Relaxed crystal structures

Sr3MoTe5 (Amm2), relaxed in r2SCAN:
{"group": "Amm2", "cell": {"a": 17.572, "b": 4.507, "c": 8.223}, "sites": [["Sr", "2a", 0, 0, 0], ["Sr", "4c", 0.2336, 0, 0.3421], ["Mo", "2b", 0.5, 0, 0.6176], ["Te", "2b", 0.5, 0, 0.9515], ["Te", "4c", 0.1171, 0, 0.6713], ["Te", "4c", 0.346, 0, 0.6676]]}

Sr3MoTe5 (P63/mcm), relaxed in r2SCAN:
{"group": "P6_3/mcm", "cell": {"a": 9.757, "c": 6.837}, "sites": [["Sr", "6g", 0.6149, 0, 0.25], ["Mo", "2b", 0, 0, 0], ["Te", "6g", 0.2348, 0, 0.25], ["Te", "4d", "1/3", "2/3", 0]]}

Sr3MoTe5 (P-1), relaxed in r2SCAN:
{"group": "P-1", "cell": {"a": 6.585, "b": 6.731, "c": 28.16, "alpha": 86.61, "beta": 86.6, "gamma": 90}, "sites": [["Mo", "2i", 0.1827, 0.1247, 0.0027], ["Mo", "2i", 0.1844, 0.6244, 0.0021], ["Te", "2i", 0.5514, 0.1115, 0.0531], ["Te", "2i", 0.5548, 0.6124, 0.0531], ["Te", "2i", 0.0584, 0.359, 0.0727], ["Te", "2i", 0.0577, 0.8552, 0.0725], ["Sr", "2i", 0.3282, 0.0734, 0.2026], ["Sr", "2i", 0.8235, 0.5733, 0.2031], ["Te", "2i", 0.8273, 0.074, 0.2002], ["Te", "2i", 0.3245, 0.5742, 0.1996], ["Te", "2i", 0.2962, 0.0443, 0.3206], ["Te", "2i", 0.795, 0.5443, 0.3209], ["Sr", "2i", 0.7964, 0.0445, 0.32], ["Sr", "2i", 0.2952, 0.5445, 0.3197], ["Sr", "2i", 0.2653, 0.0148, 0.4403], ["Sr", "2i", 0.765, 0.5147, 0.4404], ["Te", "2i", 0.7654, 0.0148, 0.4401], ["Te", "2i", 0.2652, 0.5148, 0.4399]]}

Sr3MoTe5 (Pma2), relaxed in r2SCAN:
{"group": "Pma2", "cell": {"a": 6.827, "b": 27.959, "c": 6.534}, "sites": [["Mo", "2a", 0, 0, 0], ["Mo", "2c", 0.25, -0.0008, 0.4993], ["Te", "4d", 0.0014, 0.0637, 0.3268], ["Te", "2c", 0.25, 0.0629, 0.8239], ["Te", "2c", 0.25, 0.9359, 0.8294], ["Sr", "2c", 0.25, 0.2021, 0.537], ["Sr", "2c", 0.25, 0.798, 0.0339], ["Te", "2c", 0.25, 0.199, 0.038], ["Te", "2c", 0.25, 0.801, 0.5342], ["Te", "2c", 0.25, 0.3202, 0.5367], ["Te", "2c", 0.25, 0.6798, 0.0356], ["Sr", "2c", 0.25, 0.3194, 0.0367], ["Sr", "2c", 0.25, 0.6807, 0.5356], ["Sr", "2c", 0.25, 0.4402, 0.5362], ["Sr", "2c", 0.25, 0.5598, 0.036], ["Te", "2c", 0.25, 0.4398, 0.0362], ["Te", "2c", 0.25, 0.5602, 0.536]]}

Sr3MoTe5 (P21/m), relaxed in r2SCAN:
{"group": "P2_1/m", "cell": {"a": 6.594, "b": 6.741, "c": 55.814, "beta": 86.52}, "sites": [["Mo", "2e", 0.529, 0.25, 0.069], ["Mo", "2e", 0.5307, 0.75, 0.0686], ["Mo", "4f", 0.163, -0.0003, 0.0664], ["Te", "2e", 0.8976, 0.25, 0.0943], ["Te", "2e", 0.9011, 0.75, 0.0943], ["Te", "4f", 0.4043, -0.0019, 0.1041], ["Te", "4f", 0.7935, 0.0004, 0.0409], ["Te", "2e", 0.2888, 0.25, 0.0311], ["Te", "2e", 0.2881, 0.75, 0.031], ["Sr", "2e", 0.6725, 0.25, 0.1694], ["Sr", "2e", 0.1678, 0.75, 0.1696], ["Te", "2e", 0.6688, 0.75, 0.168], ["Te", "2e", 0.1717, 0.25, 0.1682], ["Te", "2e", 0.6401, 0.25, 0.2288], ["Te", "2e", 0.1388, 0.75, 0.2289], ["Sr", "2e", 0.6391, 0.75, 0.2284], ["Sr", "2e", 0.1402, 0.25, 0.2285], ["Sr", "2e", 0.6087, 0.25, 0.2891], ["Sr", "2e", 0.1083, 0.75, 0.2891], ["Te", "2e", 0.6084, 0.75, 0.2889], ["Te", "2e", 0.1087, 0.25, 0.289], ["Te", "2e", 0.5776, 0.25, 0.3493], ["Te", "2e", 0.0775, 0.75, 0.3493], ["Sr", "2e", 0.5775, 0.75, 0.3493], ["Sr", "2e", 0.0776, 0.25, 0.3493], ["Sr", "2e", 0.5465, 0.25, 0.4096], ["Sr", "2e", 0.0465, 0.75, 0.4096], ["Te", "2e", 0.5465, 0.75, 0.4096], ["Te", "2e", 0.0465, 0.25, 0.4096], ["Te", "2e", 0.5155, 0.25, 0.4699], ["Te", "2e", 0.0155, 0.75, 0.4699], ["Sr", "2e", 0.5155, 0.75, 0.4699], ["Sr", "2e", 0.0155, 0.25, 0.4699]]}

Sr3MoTe5 (I4/mcm), relaxed in r2SCAN:
{"group": "I4/mcm", "cell": {"a": 8.993, "c": 15.38}, "sites": [["Sr", "4a", 0, 0, 0.25], ["Sr", "8h", 0.6527, 0.1527, 0], ["Mo", "4b", 0, 0.5, 0.25], ["Te", "4c", 0, 0, 0], ["Te", "16l", 0.1581, 0.6581, 0.144]]}

Sr3MoTe5 (P-62m), relaxed in r2SCAN:
{"group": "P-62m", "cell": {"a": 9.75, "c": 13.762}, "sites": [["Sr", "3f", 0.6215, 0, 0], ["Sr", "3g", 0.6077, 0, 0.5], ["Sr", "6i", 0.3858, 0, 0.2461], ["Mo", "2e", 0, 0, 0.1242], ["Mo", "2e", 0, 0, 0.3732], ["Te", "3f", 0.2363, 0, 0], ["Te", "3g", 0.2321, 0, 0.5], ["Te", "6i", 0.7654, 0, 0.2471], ["Te", "4h", "1/3", "2/3", 0.1119], ["Te", "4h", "1/3", "2/3", 0.3622]]}

Sr3MoTe5 (P-1), relaxed in r2SCAN+rVV10:
{"group": "P-1", "cell": {"a": 6.561, "b": 6.695, "c": 27.439, "alpha": 86.63, "beta": 87.38, "gamma": 90}, "sites": [["Mo", "2i", 0.1823, 0.1245, 0.0025], ["Mo", "2i", 0.1853, 0.6244, 0.0022], ["Te", "2i", 0.5522, 0.1119, 0.0542], ["Te", "2i", 0.5589, 0.612, 0.0549], ["Te", "2i", 0.0616, 0.3589, 0.0744], ["Te", "2i", 0.0628, 0.8552, 0.0745], ["Sr", "2i", 0.3099, 0.0729, 0.1961], ["Sr", "2i", 0.8033, 0.5728, 0.1963], ["Te", "2i", 0.8083, 0.0733, 0.1948], ["Te", "2i", 0.3049, 0.573, 0.1956], ["Te", "2i", 0.2853, 0.0439, 0.3169], ["Te", "2i", 0.7838, 0.5439, 0.3171], ["Sr", "2i", 0.7854, 0.044, 0.3168], ["Sr", "2i", 0.2838, 0.5439, 0.317], ["Sr", "2i", 0.2617, 0.0146, 0.439], ["Sr", "2i", 0.7614, 0.5146, 0.439], ["Te", "2i", 0.7617, 0.0146, 0.439], ["Te", "2i", 0.2614, 0.5146, 0.4391]]}
